Ni2CuAuS8 (C2/m)

Ni2CuAuS8 was built from NiAuTe4 (P2/m; itself a constructed crystal) by replacing 50% of the Au by Cu in an ordered pattern, then replacing Te by S.

Method
The geometry is from r2SCAN+rVV10 (VASP, 500 eV cutoff) under symmetry constraints. Values from rev-vdW-DF2 (VASP) follow a separate relaxation.

Computing times, on virtual CPUs of a shared Intel Xeon server
Method | k-points | One run
r2SCAN+rVV10 (VASP) | 5×5×5 | not given
rev-vdW-DF2 (VASP) | 5×5×5 | not given
PBEsol+DMFT (w2dynamics) | 6×6×6 | 20 min on 8 CPUs
One run is the wall time to compute the 12-atom cell from scratch, at fixed geometry with those k-points, plus any analysis of its bands, orbitals and charges, which differs between methods. DMFT's k-points and times are for primitive cells, which can have fewer atoms, and one run covers its bands and all the iterations of its loop.

The properties listed below are for a state with no moment on Ni. The formation energy's elemental references include the S8 molecule. The density of states is a broadened average over interpolated bands, and can be 20% or more from the value at the Fermi level itself.

Properties
Property | Method and value
Formation energy (eV/atom) | r2SCAN+rVV10 gives −0.279, rev-vdW-DF2 gives −0.279
Volume per atom (Å³) | r2SCAN+rVV10 gives 17.36, rev-vdW-DF2 gives 17.27
Density of states within 0.4 eV of E_F (states/eV per atom) | r2SCAN+rVV10 gives 0.42, rev-vdW-DF2 gives 0.46

It has no band gap in r2SCAN+rVV10, and the states at the Fermi level are mainly Ni d and S p. Dynamical mean-field theory (PBEsol+DMFT in w2dynamics; U = 9.4 eV and J = 0.98 eV on Cu d; U = 8.5 eV and J = 0.93 eV on Ni d; a static U of 3 eV on S p) describes the paramagnet at 600 K. Such results depend on U and J, and some true Mott insulators stay metals. The paramagnet is a Fermi liquid. It has a mass enhancement of 1.2 and no large unscreened d moment.

Structure
{"space_group": "C2/m (No. 12)", "abc_angstrom": [9.02, 6.905, 7.955], "angles": [90, 122.75, 90], "sites": [["Ni", "4e", 0.25, 0.25, 0], ["S", "8j", 0.3114, 0.2591, 0.3156], ["S", "4i", 0.045, 0, 0.9078], ["S", "4i", 0.4535, 0, 0.0906], ["Cu", "2c", 0, 0, 0.5], ["Au", "2d", 0, 0.5, 0.5]]}